Relaxed point defects in BiSbS3 (Pnma)

Each is one defect in a periodic cell, named by the atoms that it adds and removes. Nearby atoms may have rearranged, and its site needn't be the most stable one. Unless it was free, the lattice is the bulk crystal's, which may come from another functional.

Sn in place of one Bi atom (Bi11S36Sb12Sn, charge -1), relaxed in HSE06:
60
Lattice="0 0 11.1336 11.3212 0 0 0 11.7961 0" pbc="T T T"
Sb 7.337 6.896 0.447
Sb 7.344 2.958 0.458
Sb 7.348 10.844 0.459
S 1.415 2.955 0.63
S 1.415 10.774 0.629
S 1.39 6.861 0.669
S 5.08 2.958 1.374
S 5.089 6.887 1.385
S 5.081 10.809 1.368
Sn 0.118 0.974 1.86
Bi 0.152 4.874 1.858
Bi 0.156 8.863 1.856
S 7.933 0.988 2.096
S 7.966 4.917 2.091
S 7.967 8.855 2.086
S 2.32 0.972 3.49
S 2.312 4.895 3.486
S 2.314 8.853 3.485
Bi 5.744 1.001 3.673
Bi 5.784 4.94 3.677
Bi 5.788 8.859 3.679
S 10.754 2.98 4.242
S 10.766 6.884 4.191
S 10.756 10.783 4.244
S 7.025 2.965 4.882
S 7.043 6.903 4.897
S 7.03 10.842 4.883
Sb 1.701 2.909 5.109
Sb 1.683 6.861 5.124
Sb 1.707 10.821 5.107
Sb 9.649 1.004 6.009
Sb 9.653 4.916 5.998
Sb 9.661 8.89 5.999
S 4.287 4.886 6.249
S 4.297 0.958 6.27
S 4.29 8.827 6.251
S 0.577 0.988 6.941
S 0.573 4.944 6.954
S 0.575 8.823 6.963
Bi 5.552 2.934 7.468
Bi 5.526 6.859 7.483
Bi 5.559 10.787 7.463
S 9.022 2.968 7.633
S 9.025 10.819 7.635
S 9.003 6.886 7.65
S 3.355 2.94 9.041
S 3.331 6.873 9.04
S 3.359 10.806 9.039
Bi 11.158 6.89 9.206
Bi 11.195 2.955 9.276
Bi 11.201 10.831 9.276
S 6.218 0.979 9.771
S 6.211 4.911 9.765
S 6.212 8.833 9.761
S 9.889 1.003 10.397
S 9.915 4.921 10.471
S 9.921 8.877 10.465
Sb 3.955 0.955 10.687
Sb 3.943 4.877 10.684
Sb 3.947 8.837 10.688

Hf in place of one Bi atom (Bi11HfS36Sb12, charge +1), relaxed in r2SCAN+rVV10:
60
Lattice="0 0 11.1336 11.3212 0 0 0 11.7961 0" pbc="T T T"
Sb 7.426 3.003 0.399
Sb 7.399 6.905 0.434
Sb 7.427 10.812 0.407
S 1.4 6.866 0.637
S 1.184 2.822 0.797
S 1.178 10.903 0.788
S 5.181 2.92 1.424
S 5.114 6.891 1.388
S 5.175 10.858 1.429
Hf 11.2 0.976 1.942
Bi 0.02 4.92 1.897
Bi 0.014 8.825 1.884
S 8.288 0.987 2.11
S 8.038 4.937 2.097
S 8.037 8.84 2.098
S 2.214 0.97 3.247
S 2.296 4.939 3.409
S 2.293 8.806 3.405
Bi 5.895 0.999 3.734
Bi 5.781 4.924 3.682
Bi 5.778 8.874 3.682
S 10.723 2.776 3.906
S 10.721 10.974 3.909
S 10.696 6.872 4.249
Sb 1.675 2.868 4.942
S 7.066 6.905 4.905
Sb 1.673 10.849 4.937
S 7.098 3.009 4.956
S 7.1 10.8 4.952
Sb 1.698 6.865 5.115
S 4.25 0.965 6.141
Sb 9.55 0.988 6.134
Sb 9.603 4.955 6.092
Sb 9.596 8.81 6.09
S 4.246 4.903 6.217
S 4.244 8.825 6.219
S 0.561 0.981 6.91
S 0.586 4.833 6.925
S 0.577 8.913 6.919
Bi 5.557 6.871 7.414
Bi 5.513 2.935 7.451
Bi 5.511 10.805 7.453
S 8.998 6.887 7.694
S 8.975 2.917 7.767
S 8.979 10.856 7.77
S 3.284 2.935 9.062
S 3.349 6.882 9.069
S 3.286 10.827 9.057
Bi 11.272 2.946 9.289
Bi 0.052 6.894 9.302
Bi 11.281 10.83 9.279
S 6.24 4.883 9.749
S 6.226 0.98 9.758
S 6.236 8.875 9.752
S 9.961 4.958 10.419
S 9.953 8.828 10.415
Sb 3.96 0.968 10.744
S 10.015 0.976 10.656
Sb 3.966 4.896 10.727
Sb 3.963 8.84 10.729

Hf in place of one Bi atom (Bi11HfS36Sb12, charge -1), loosely relaxed in r2SCAN+rVV10:
60
Lattice="0 0 11.1336 11.3212 0 0 0 11.7961 0" pbc="T T T"
Sb 7.384 3.08 0.373
Sb 7.38 6.942 0.437
Sb 7.561 10.871 0.419
S 1.415 6.81 0.709
S 1.243 2.824 0.818
S 1.305 10.885 0.792
S 5.124 2.935 1.414
S 5.078 6.906 1.387
S 5.172 10.846 1.386
Bi 11.28 8.851 1.811
Hf 11.238 0.91 1.971
Bi 11.289 4.884 1.957
S 7.947 4.953 2.124
S 7.99 8.853 2.129
S 8.162 0.97 2.163
S 2.241 0.947 3.25
S 2.276 4.932 3.413
S 2.294 8.811 3.39
Bi 5.802 0.961 3.638
Bi 5.652 4.933 3.618
Bi 5.683 8.901 3.639
S 10.717 2.722 3.848
S 10.701 10.949 3.87
S 10.659 6.932 4.164
S 6.997 3.002 4.871
S 6.975 6.909 4.859
S 7.036 10.805 4.925
Sb 1.64 2.854 4.973
Sb 1.623 10.842 4.969
Sb 1.648 6.913 5.09
Sb 9.461 4.855 6.074
Sb 9.584 8.706 6.097
S 4.244 0.96 6.175
Sb 9.516 0.988 6.194
S 4.238 4.892 6.237
S 4.236 8.821 6.238
S 0.512 4.772 6.686
S 0.555 0.979 6.837
S 0.561 8.892 6.857
Bi 5.612 2.925 7.359
Bi 5.61 6.868 7.356
Bi 5.549 10.807 7.437
S 8.919 2.96 7.75
S 8.986 6.778 7.677
S 8.948 10.876 7.802
S 3.325 2.932 9.047
S 3.363 6.884 9.05
S 3.31 10.825 9.047
Bi 0.38 3.379 9.443
Bi 0.348 6.449 9.438
Bi 11.222 10.852 9.463
S 6.25 0.996 9.742
S 6.25 8.865 9.727
S 6.23 4.886 9.769
S 9.922 8.883 10.503
S 9.79 4.922 10.596
Sb 3.994 0.942 10.736
Sb 3.898 4.901 10.671
Sb 3.993 8.885 10.715
S 9.972 0.867 10.887

Hf in place of one Bi atom (Bi11HfS36Sb12, charge +2, atomic moments summing to 0.7 μB), relaxed in r2SCAN+rVV10:
60
Lattice="0 0 11.1336 11.3212 0 0 0 11.7961 0" pbc="T T T"
Sb 7.431 3.04 0.377
Sb 7.416 6.93 0.437
Sb 7.435 10.822 0.389
S 1.394 6.864 0.682
S 1.148 2.77 0.844
S 1.141 10.964 0.841
S 5.203 2.93 1.428
S 5.131 6.909 1.392
S 5.199 10.883 1.434
Bi 11.301 4.912 1.891
Bi 11.308 8.829 1.889
Hf 11.111 0.981 1.962
S 8.337 0.996 2.105
S 8.049 4.951 2.09
S 8.055 8.859 2.09
S 2.19 0.969 3.239
S 2.294 4.909 3.406
S 2.301 8.841 3.398
Bi 5.924 1.008 3.738
Bi 5.787 4.93 3.688
Bi 5.789 8.887 3.688
S 10.692 2.788 3.948
S 10.693 10.968 3.955
S 10.702 6.874 4.224
Sb 1.649 2.897 4.933
S 7.078 6.915 4.905
Sb 1.656 10.844 4.926
S 7.111 3.027 4.969
S 7.112 10.806 4.965
Sb 1.699 6.869 5.088
S 4.25 0.975 6.12
Sb 9.557 0.982 6.095
Sb 9.599 4.952 6.071
Sb 9.595 8.797 6.067
S 4.242 4.921 6.212
S 4.246 8.826 6.211
S 0.562 0.982 6.924
S 0.611 4.811 6.88
S 0.596 8.92 6.89
Bi 5.501 2.943 7.448
Bi 5.569 6.882 7.404
Bi 5.497 10.818 7.457
S 8.997 2.931 7.749
S 9.037 6.874 7.695
S 8.999 10.831 7.749
S 3.28 2.945 9.072
S 3.369 6.886 9.083
S 3.282 10.834 9.069
Bi 11.269 2.93 9.23
Bi 11.277 10.827 9.202
Bi 0.072 6.885 9.313
S 6.228 0.988 9.746
S 6.254 4.881 9.758
S 6.251 8.89 9.76
S 9.984 4.95 10.42
S 9.99 8.826 10.418
S 10.021 0.974 10.611
Sb 3.97 0.967 10.745
Sb 3.976 4.894 10.736
Sb 3.977 8.832 10.739

Hf in place of one Bi atom (Bi11HfS36Sb12, charge +2, atomic moments summing to 0.7 μB), relaxed in HSE06:
60
Lattice="0 0 11.1336 11.3212 0 0 0 11.7961 0" pbc="T T T"
Sb 7.41 3.055 0.382
Sb 7.392 6.941 0.439
Sb 7.418 10.829 0.396
S 1.372 6.865 0.697
S 1.131 2.767 0.863
S 1.13 10.972 0.865
S 5.215 2.93 1.416
S 5.138 6.91 1.374
S 5.214 10.885 1.422
Bi 0.006 4.899 1.889
Bi 0.013 8.842 1.892
Hf 11.094 0.982 1.962
S 8.304 0.992 2.077
S 8.025 4.964 2.063
S 8.035 8.855 2.065
S 2.15 0.964 3.25
S 2.249 4.896 3.442
S 2.257 8.847 3.433
Bi 6.005 1.009 3.734
Bi 5.846 4.93 3.681
Bi 5.848 8.891 3.682
S 10.678 2.77 3.937
S 10.685 10.984 3.95
S 10.714 6.877 4.231
Sb 1.599 2.888 4.914
S 7.07 6.917 4.914
Sb 1.615 10.845 4.913
S 7.115 3.035 4.972
S 7.116 10.801 4.973
Sb 1.676 6.867 5.098
S 4.283 0.974 6.111
Sb 9.575 0.984 6.106
Sb 9.623 4.96 6.057
Sb 9.62 8.794 6.054
S 4.249 4.917 6.215
S 4.251 8.824 6.212
S 0.609 4.793 6.844
S 0.553 0.986 6.911
S 0.59 8.933 6.861
Bi 5.515 6.881 7.412
Bi 5.455 2.94 7.458
Bi 5.448 10.816 7.468
S 9.034 2.936 7.718
S 9.092 6.874 7.657
S 9.035 10.827 7.719
S 3.312 2.943 9.1
S 3.389 6.88 9.118
S 3.311 10.833 9.1
Bi 11.236 2.926 9.244
Bi 11.247 10.833 9.211
Bi 0.043 6.884 9.327
S 6.232 0.988 9.763
S 6.25 4.876 9.776
S 6.245 8.894 9.775
S 9.989 4.952 10.416
S 10 8.828 10.411
S 10.027 0.973 10.614
Sb 4.001 0.961 10.741
Sb 4.006 4.886 10.733
Sb 4.007 8.821 10.738

Hf in place of one Bi atom (Bi11HfS36Sb12, charge +1), relaxed in HSE06:
60
Lattice="0 0 11.1336 11.3212 0 0 0 11.7961 0" pbc="T T T"
Sb 7.407 3.011 0.405
Sb 7.377 6.915 0.438
Sb 7.412 10.821 0.413
S 1.375 6.865 0.643
S 1.171 2.817 0.805
S 1.16 10.907 0.795
S 5.193 2.923 1.408
S 5.122 6.891 1.37
S 5.19 10.86 1.411
Bi 0.057 4.907 1.905
Bi 0.05 8.834 1.892
Hf 11.219 0.975 1.962
S 8.246 0.987 2.082
S 8.01 4.946 2.069
S 8.011 8.84 2.071
S 2.194 0.966 3.264
S 2.259 4.938 3.443
S 2.256 8.804 3.437
Bi 5.964 1 3.722
Bi 5.829 4.921 3.674
Bi 5.826 8.878 3.673
S 10.724 2.764 3.904
S 10.725 10.985 3.912
S 10.703 6.872 4.262
Sb 1.644 2.853 4.93
S 7.053 6.907 4.903
Sb 1.645 10.853 4.929
S 7.097 3.014 4.954
S 7.096 10.796 4.952
Sb 1.671 6.86 5.121
S 4.279 0.964 6.14
Sb 9.571 0.99 6.139
Sb 9.623 4.97 6.085
Sb 9.618 8.803 6.082
S 4.25 4.904 6.224
S 4.25 8.821 6.224
S 0.554 0.983 6.891
S 0.575 4.83 6.905
S 0.567 8.917 6.901
Bi 5.511 6.87 7.424
Bi 5.468 2.935 7.46
Bi 5.466 10.802 7.465
S 9.011 2.917 7.736
S 9.031 6.89 7.665
S 9.012 10.855 7.737
S 3.316 2.932 9.092
S 3.372 6.877 9.1
S 3.315 10.827 9.092
Bi 11.234 2.948 9.286
Bi 0.012 6.895 9.306
Bi 11.241 10.831 9.276
S 6.226 0.98 9.774
S 6.237 4.879 9.767
S 6.232 8.877 9.768
S 9.962 4.957 10.412
S 9.955 8.832 10.407
Sb 3.99 0.963 10.742
S 10.036 0.979 10.667
Sb 3.993 4.891 10.723
Sb 3.99 8.828 10.726

Hf in place of one Bi atom (Bi11HfS36Sb12, charge -1), relaxed in HSE06:
60
Lattice="0 0 11.1336 11.3212 0 0 0 11.7961 0" pbc="T T T"
S 10.075 0.85 0.033
Sb 7.338 3.121 0.406
Sb 7.357 7.032 0.425
Sb 7.458 10.982 0.485
S 1.426 6.813 0.673
S 1.454 10.769 0.728
S 1.414 2.917 0.84
S 5.121 10.832 1.34
S 5.082 2.993 1.371
S 5.099 6.926 1.356
Bi 11.311 8.877 1.691
Hf 0.292 0.841 2.019
Bi 0.07 4.84 1.957
S 7.926 4.966 2.096
S 7.949 8.901 2.109
S 7.899 1.016 2.174
S 2.425 0.856 3.314
S 2.262 8.764 3.431
S 2.236 5.061 3.493
Bi 5.69 0.963 3.594
Bi 5.69 4.946 3.573
S 10.802 2.66 3.747
Bi 5.721 8.9 3.661
S 10.744 10.975 3.773
S 10.656 6.953 4.238
S 6.905 2.981 4.842
S 6.967 6.916 4.854
Sb 1.581 10.783 4.939
S 6.961 10.853 4.906
Sb 1.553 2.833 5.078
Sb 1.669 6.948 5.102
Sb 9.606 8.473 5.983
Sb 9.443 4.714 6.056
Sb 9.457 0.995 6.245
S 4.226 4.901 6.224
S 4.243 8.828 6.239
S 4.223 0.96 6.265
S 0.531 1.021 6.748
S 0.492 4.638 6.675
S 0.465 8.956 6.857
Bi 5.565 2.934 7.328
Bi 5.54 6.871 7.37
Bi 5.534 10.823 7.446
S 9.057 6.617 7.604
S 8.898 2.957 7.74
S 8.9 11.116 7.91
S 3.374 6.873 9.034
S 3.338 10.807 9.047
S 3.351 2.941 9.054
Bi 0.446 3.395 9.501
Bi 0.325 6.452 9.466
Bi 11.101 10.962 9.476
S 6.245 8.841 9.733
S 6.218 0.993 9.753
S 6.224 4.901 9.787
S 9.959 8.92 10.461
S 9.853 4.898 10.614
Sb 3.981 0.907 10.681
Sb 3.927 4.877 10.665
Sb 3.993 8.839 10.675

Hf in place of one Bi atom (Bi11HfS36Sb12, atomic moments summing to 0.5 μB), relaxed in HSE06:
60
Lattice="0 0 11.1336 11.3212 0 0 0 11.7961 0" pbc="T T T"
Sb 7.456 3.024 0.417
Sb 7.384 6.929 0.446
Sb 7.402 10.844 0.417
S 1.342 6.871 0.622
S 1.243 2.836 0.786
S 1.16 10.909 0.771
S 5.217 2.937 1.407
S 5.124 6.896 1.377
S 5.183 10.858 1.413
Bi 11.31 4.866 1.891
Bi 0.045 8.831 1.867
Hf 11.233 1.009 1.951
S 8.213 0.996 2.086
S 8.014 4.964 2.073
S 8.009 8.849 2.071
S 2.221 0.967 3.258
S 2.265 4.947 3.417
S 2.248 8.795 3.414
Bi 5.927 1.016 3.72
Bi 5.783 4.907 3.686
Bi 5.817 8.886 3.685
S 10.757 2.776 3.864
S 10.72 11.009 3.889
S 10.687 6.869 4.24
Sb 1.687 2.865 4.913
S 7.094 3.007 4.943
S 7.037 6.905 4.898
Sb 1.631 10.862 4.908
S 7.081 10.81 4.956
Sb 1.661 6.837 5.089
Sb 9.617 4.944 6.087
Sb 9.599 8.782 6.063
S 4.276 0.975 6.155
Sb 9.581 0.987 6.176
S 4.268 4.91 6.231
S 4.245 8.825 6.231
S 0.578 0.984 6.881
S 0.58 4.827 6.868
S 0.538 8.93 6.899
Bi 5.55 6.884 7.42
Bi 5.487 2.934 7.456
Bi 5.472 10.793 7.466
S 9.025 6.878 7.646
S 9.021 2.923 7.756
S 9.01 10.889 7.754
S 3.333 2.931 9.101
S 3.386 6.861 9.103
S 3.322 10.828 9.104
Bi 11.265 2.963 9.335
Bi 0.04 6.932 9.288
Bi 11.263 10.835 9.275
S 6.243 0.982 9.775
S 6.253 4.881 9.766
S 6.215 8.876 9.776
S 9.978 4.971 10.411
S 9.952 8.843 10.384
Sb 4.007 0.96 10.746
S 10.038 1.044 10.71
Sb 4.009 4.874 10.728
Sb 3.97 8.798 10.731

Ru in place of one Sb atom (Bi12RuS36Sb11, charge -1), loosely relaxed in r2SCAN+rVV10:
60
Lattice="0 0 11.1336 11.3212 0 0 0 11.7961 0" pbc="T T T"
Sb 7.455 2.89 0.265
Sb 7.445 10.887 0.275
Sb 7.313 6.889 0.464
S 1.401 2.924 0.693
S 1.36 6.855 0.691
S 1.388 10.784 0.7
S 5.033 2.724 1.065
S 5.047 11.049 1.099
S 5.071 6.869 1.457
Bi 0.069 0.967 1.922
Bi 0.039 4.886 1.873
Bi 0.028 8.833 1.879
S 8.013 1.001 2.011
S 7.909 4.818 2.055
S 7.911 8.923 2.059
S 2.324 0.974 3.447
S 2.295 4.902 3.439
S 2.293 8.835 3.44
Bi 5.788 0.996 3.666
Bi 5.737 4.905 3.675
Bi 5.725 8.869 3.681
S 10.731 2.932 4.198
S 10.718 6.871 4.192
S 10.729 10.819 4.191
S 7.069 2.954 4.885
S 6.958 6.893 4.866
S 7.07 10.846 4.856
Sb 1.713 2.937 5.111
Sb 1.696 6.865 5.108
Sb 1.71 10.789 5.11
Sb 9.582 4.924 6.049
Sb 9.583 8.857 6.046
Sb 9.609 0.996 6.052
S 4.277 0.963 6.21
S 4.204 4.842 6.272
S 4.213 8.911 6.254
S 0.569 4.92 6.932
S 0.572 8.836 6.922
S 0.589 0.98 6.957
Bi 5.527 2.913 7.516
Bi 5.541 10.827 7.517
Bi 5.38 6.875 7.555
S 9.034 2.957 7.717
S 8.98 6.888 7.699
S 9.031 10.812 7.716
S 3.229 6.92 9.054
S 3.446 2.677 9.252
Bi 0.018 2.966 9.254
Bi 11.278 6.89 9.255
Bi 0.01 10.82 9.262
S 3.454 11.063 9.252
S 6.196 4.943 9.72
S 6.206 8.817 9.744
S 6.262 0.971 9.759
S 10.005 1.004 10.437
S 9.953 4.925 10.443
S 9.946 8.876 10.447
Sb 3.939 4.74 10.744
Sb 3.933 8.996 10.742
Ru 4.245 0.976 10.763

Ru in place of one Sb atom (Bi12RuS36Sb11, charge +1, atomic moments summing to 1.7 μB), relaxed in r2SCAN+rVV10:
60
Lattice="0 0 11.1336 11.3212 0 0 0 11.7961 0" pbc="T T T"
Sb 7.489 10.875 0.347
Sb 7.408 2.947 0.409
Sb 7.331 6.907 0.445
S 1.423 2.917 0.669
S 1.384 6.846 0.66
S 1.403 10.775 0.677
S 4.977 2.717 1.089
S 5.065 11.07 1.076
S 5.027 6.894 1.357
Bi 0.107 0.96 1.91
Bi 0.089 4.881 1.875
Bi 0.075 8.83 1.882
S 7.987 1.01 2.075
S 7.862 4.851 2.081
S 7.875 8.91 2.092
S 2.336 0.964 3.471
S 2.315 4.903 3.472
S 2.309 8.825 3.467
Bi 5.706 1.002 3.7
Bi 5.654 8.858 3.697
Bi 5.633 4.914 3.754
S 10.734 2.932 4.193
S 10.724 6.869 4.207
S 10.729 10.805 4.187
S 7.031 2.97 4.849
S 6.951 6.896 4.836
S 7.019 10.836 4.871
Sb 1.695 2.927 5.138
Sb 1.689 6.86 5.141
Sb 1.692 10.789 5.128
Sb 9.605 0.988 6.03
Sb 9.59 4.917 6.024
Sb 9.59 8.846 6.035
S 4.277 0.993 6.217
S 4.237 4.878 6.305
S 4.239 8.891 6.278
S 0.569 0.972 6.964
S 0.556 4.909 6.958
S 0.554 8.83 6.966
Bi 5.589 10.833 7.417
Bi 5.62 2.936 7.478
Bi 5.52 6.886 7.529
S 9 2.945 7.694
S 8.951 6.874 7.685
S 8.99 10.815 7.699
S 3.303 6.923 9.046
S 3.503 2.67 9.188
S 3.478 11.099 9.234
Bi 11.261 2.952 9.26
Bi 11.207 6.878 9.264
Bi 11.249 10.815 9.267
S 6.343 0.973 9.714
S 6.235 4.929 9.718
S 6.259 8.852 9.715
S 9.951 1.002 10.474
S 9.903 4.899 10.482
S 9.911 8.866 10.477
Ru 4.328 0.953 10.664
Sb 3.958 4.809 10.677
Sb 3.997 8.9 10.708

Ru in place of one Sb atom (Bi12RuS36Sb11, charge +3, atomic moments summing to 1.6 μB), loosely relaxed in r2SCAN+rVV10:
60
Lattice="0 0 11.1336 11.3212 0 0 0 11.7961 0" pbc="T T T"
Sb 7.404 3.003 0.404
Sb 7.352 6.907 0.409
Sb 7.546 10.864 0.507
S 1.413 2.956 0.649
S 1.383 6.861 0.643
S 1.461 10.769 0.658
S 4.967 2.655 1.047
S 5.003 10.994 1.016
S 4.969 7.081 1.224
Bi 0.166 0.963 1.889
Bi 0.086 4.905 1.869
Bi 0.106 8.842 1.875
S 7.924 1.013 2.131
S 7.712 4.888 2.085
S 7.896 8.927 2.127
S 2.354 0.974 3.501
S 2.294 4.913 3.497
S 2.325 8.827 3.502
Bi 5.607 1.014 3.749
Bi 5.577 8.868 3.727
Bi 5.496 4.919 3.831
S 10.724 2.938 4.196
S 10.713 6.883 4.222
S 10.737 10.82 4.196
S 6.917 6.889 4.794
S 7.028 10.862 4.823
S 6.944 2.995 4.871
Sb 1.668 2.933 5.16
Sb 1.668 6.874 5.167
Sb 1.686 10.789 5.158
Sb 9.606 0.981 5.997
Sb 9.585 4.919 6.007
Sb 9.593 8.847 6.003
S 4.276 0.956 6.274
S 4.308 8.884 6.269
S 4.21 4.89 6.396
S 0.546 0.99 6.989
S 0.526 4.917 7.002
S 0.536 8.83 6.983
Bi 5.765 10.813 7.304
Bi 5.622 2.931 7.471
Bi 5.617 6.892 7.519
S 8.937 2.945 7.675
S 8.916 6.887 7.664
S 8.981 10.822 7.675
S 3.355 7.05 9.075
S 3.499 2.582 9.209
Bi 11.165 2.959 9.246
S 3.565 11.044 9.21
Bi 11.139 6.892 9.275
Bi 11.226 10.828 9.276
S 6.473 8.853 9.609
S 6.423 0.91 9.687
S 6.234 4.909 9.762
S 9.917 0.982 10.518
S 9.833 4.917 10.514
S 9.876 8.912 10.517
Ru 4.434 0.825 10.584
Sb 4.256 8.841 10.557
Sb 3.944 4.64 10.723

Ru in place of one Sb atom (Bi12RuS36Sb11, charge -3), loosely relaxed in r2SCAN+rVV10:
60
Lattice="0 0 11.1336 11.3212 0 0 0 11.7961 0" pbc="T T T"
Sb 7.36 2.747 0.277
Sb 7.398 10.804 0.347
S 1.913 11.538 0.364
Sb 7.332 6.77 0.598
S 1.428 6.976 0.634
S 1.287 3.208 0.696
S 4.897 2.513 1.063
S 5.043 10.868 1.145
S 5.027 6.766 1.528
Bi 10.726 8.458 1.737
Bi 0.239 1.092 1.774
Bi 11.117 5.277 1.758
S 7.965 0.926 2.044
S 7.805 4.669 2.099
S 7.828 8.849 2.115
S 2.371 1.121 3.504
S 2.291 5.064 3.462
S 2.343 8.949 3.459
Bi 5.728 0.901 3.723
Bi 5.606 4.807 3.759
Bi 5.52 8.759 3.755
S 10.713 3.089 4.247
S 10.735 10.952 4.266
S 10.782 6.966 4.353
S 7.044 10.743 4.825
S 7.026 2.859 4.915
S 6.902 6.784 4.86
Sb 1.696 3.145 5.121
Sb 1.811 7.046 5.093
Sb 1.727 10.895 5.108
Sb 9.645 1.009 6.023
Sb 9.62 4.962 6.049
Sb 9.625 8.981 6.102
S 4.328 0.816 6.271
S 4.302 8.798 6.306
S 4.215 4.728 6.353
S 0.6 1.128 7.008
S 0.571 4.984 7.023
S 0.616 8.974 6.999
Bi 5.723 10.72 7.514
Bi 5.556 2.789 7.597
Bi 5.47 6.753 7.613
S 8.991 3.032 7.743
S 8.992 7.01 7.723
S 9.054 10.917 7.73
S 3.249 6.85 9.026
S 3.529 10.802 9.122
S 3.381 2.465 9.24
Bi 11.315 6.999 9.224
Bi 11.258 3.06 9.266
Bi 0.28 11.061 9.3
S 6.241 8.665 9.749
S 6.223 0.85 9.768
S 6.143 4.798 9.763
S 9.871 5.088 10.439
S 10.066 9.082 10.365
S 9.976 1.044 10.465
Ru 4.121 0.699 10.741
Sb 3.929 8.765 10.68
Sb 3.87 4.459 10.785

Ru in place of one Sb atom (Bi12RuS36Sb11, charge -2, atomic moments summing to 0.7 μB), loosely relaxed in r2SCAN+rVV10:
60
Lattice="0 0 11.1336 11.3212 0 0 0 11.7961 0" pbc="T T T"
Sb 7.357 2.697 0.235
Sb 7.403 10.746 0.311
S 1.92 11.553 0.358
Sb 7.277 6.699 0.485
S 1.367 6.998 0.734
S 1.319 3.172 0.759
S 4.896 2.492 1.049
S 5.063 10.832 1.15
S 5.023 6.744 1.47
Bi 0.201 1.033 1.804
Bi 11.289 5.094 1.924
Bi 11.181 8.878 1.872
S 7.969 0.893 2.012
S 7.807 4.656 2.056
S 7.916 8.773 2.06
S 2.334 1.104 3.517
S 2.265 5.055 3.487
S 2.265 8.991 3.457
Bi 5.685 8.743 3.648
Bi 5.746 0.878 3.678
Bi 5.666 4.787 3.716
S 10.698 3.099 4.238
S 10.724 7.012 4.284
S 10.703 10.957 4.298
S 7.076 10.732 4.808
S 7.025 2.843 4.903
S 6.938 6.76 4.86
Sb 1.712 7.064 5.15
Sb 1.71 10.939 5.134
Sb 1.67 3.125 5.159
Sb 9.601 1.058 6.076
Sb 9.591 5.031 6.073
Sb 9.592 9.015 6.135
S 4.311 0.801 6.232
S 4.279 8.785 6.224
S 4.179 4.712 6.325
S 0.581 1.156 6.998
S 0.56 5.027 7.006
S 0.592 8.952 7.004
Bi 5.663 10.686 7.474
Bi 5.508 2.77 7.57
Bi 5.398 6.753 7.561
S 8.985 3.072 7.756
S 8.974 7.023 7.768
S 9.05 10.941 7.76
S 3.2 6.847 9.02
S 3.506 10.798 9.106
S 3.359 2.436 9.255
Bi 11.239 3.104 9.287
Bi 11.287 7.019 9.28
Bi 0.281 11.067 9.293
S 6.223 0.825 9.744
S 6.118 4.779 9.74
S 6.211 8.654 9.727
S 9.989 1.076 10.456
S 9.899 5.083 10.505
S 10.145 9.123 10.464
Ru 4.126 0.683 10.732
Sb 3.902 8.761 10.653
Sb 3.866 4.443 10.779

Ru in place of one Sb atom (Bi12RuS36Sb11, atomic moments summing to 0.9 μB), relaxed in r2SCAN+rVV10:
60
Lattice="0 0 11.1336 11.3212 0 0 0 11.7961 0" pbc="T T T"
Sb 7.46 2.884 0.3
Sb 7.45 10.892 0.299
Sb 7.324 6.885 0.462
S 1.408 2.922 0.68
S 1.372 6.85 0.679
S 1.396 10.778 0.688
S 5.026 2.721 1.071
S 5.038 11.078 1.096
S 5.035 6.866 1.39
Bi 0.089 0.965 1.921
Bi 0.06 4.884 1.879
Bi 0.051 8.832 1.883
S 7.99 1.001 2.04
S 7.881 4.84 2.068
S 7.876 8.904 2.065
S 2.332 0.971 3.457
S 2.306 4.899 3.452
S 2.301 8.829 3.452
Bi 5.74 0.998 3.703
Bi 5.702 4.911 3.693
Bi 5.686 8.872 3.701
S 10.735 2.929 4.195
S 10.72 6.866 4.197
S 10.733 10.815 4.188
S 7.055 10.842 4.839
S 7.049 2.961 4.869
S 6.951 6.899 4.859
Sb 1.709 2.932 5.122
Sb 1.693 6.859 5.119
Sb 1.705 10.783 5.121
Sb 9.61 0.994 6.045
Sb 9.587 4.924 6.04
Sb 9.585 8.852 6.042
S 4.286 0.966 6.217
S 4.219 4.861 6.298
S 4.225 8.9 6.278
S 0.564 4.914 6.944
S 0.564 8.836 6.937
S 0.58 0.977 6.966
Bi 5.573 2.918 7.5
Bi 5.453 6.876 7.53
Bi 5.586 10.826 7.495
S 9.014 2.953 7.709
S 8.969 6.883 7.693
S 9.012 10.811 7.708
S 3.275 6.927 9.07
S 3.458 2.665 9.217
S 3.468 11.084 9.228
Bi 11.293 2.962 9.26
Bi 11.248 6.885 9.267
Bi 11.293 10.818 9.267
S 6.286 0.975 9.744
S 6.221 4.92 9.703
S 6.235 8.845 9.729
S 9.976 1 10.453
S 9.929 4.924 10.462
S 9.928 8.872 10.464
Ru 4.248 0.986 10.742
Sb 3.969 4.791 10.711
Sb 3.966 8.962 10.708

Ru in place of one Sb atom (Bi12RuS36Sb11, charge +2, atomic moments summing to 2.4 μB), relaxed in r2SCAN+rVV10:
60
Lattice="0 0 11.1336 11.3212 0 0 0 11.7961 0" pbc="T T T"
Sb 7.458 3.007 0.412
Sb 7.311 6.925 0.403
Sb 7.457 10.862 0.495
S 1.378 6.864 0.638
S 1.435 2.937 0.66
S 1.417 10.774 0.666
S 5.015 2.703 1.052
S 5.014 11.071 1.098
S 5.016 6.899 1.357
Bi 0.138 0.97 1.892
Bi 0.107 4.89 1.877
Bi 0.079 8.838 1.866
S 7.983 1.011 2.119
S 7.858 4.839 2.094
S 7.865 8.943 2.121
S 2.351 0.967 3.481
S 2.322 4.913 3.481
S 2.306 8.829 3.478
Bi 5.675 1.005 3.699
Bi 5.613 4.925 3.743
Bi 5.587 8.851 3.73
S 10.736 2.946 4.187
S 10.722 6.873 4.21
S 10.73 10.814 4.187
S 6.944 6.899 4.806
S 7.017 2.974 4.879
S 6.995 10.837 4.861
Sb 1.69 2.93 5.139
Sb 1.681 6.869 5.15
Sb 1.685 10.792 5.136
Sb 9.609 0.977 6.009
Sb 9.596 4.915 6.009
Sb 9.585 8.845 6.011
S 4.276 0.975 6.234
S 4.251 4.87 6.317
S 4.245 8.873 6.285
S 0.562 0.981 6.969
S 0.545 4.922 6.979
S 0.54 8.827 6.969
Bi 5.646 2.933 7.387
Bi 5.633 10.813 7.379
Bi 5.546 6.885 7.556
S 8.987 2.947 7.683
S 8.924 6.884 7.67
S 8.981 10.819 7.681
S 3.312 6.903 9.044
S 3.524 2.638 9.203
Bi 11.154 6.887 9.25
S 3.528 11.085 9.221
Bi 11.226 2.96 9.253
Bi 11.227 10.822 9.267
S 6.407 0.956 9.669
S 6.265 4.929 9.748
S 6.263 8.815 9.741
S 9.943 1.002 10.491
S 9.875 4.9 10.496
S 9.87 8.895 10.491
Ru 4.427 0.946 10.592
Sb 3.977 4.772 10.702
Sb 3.982 8.843 10.695
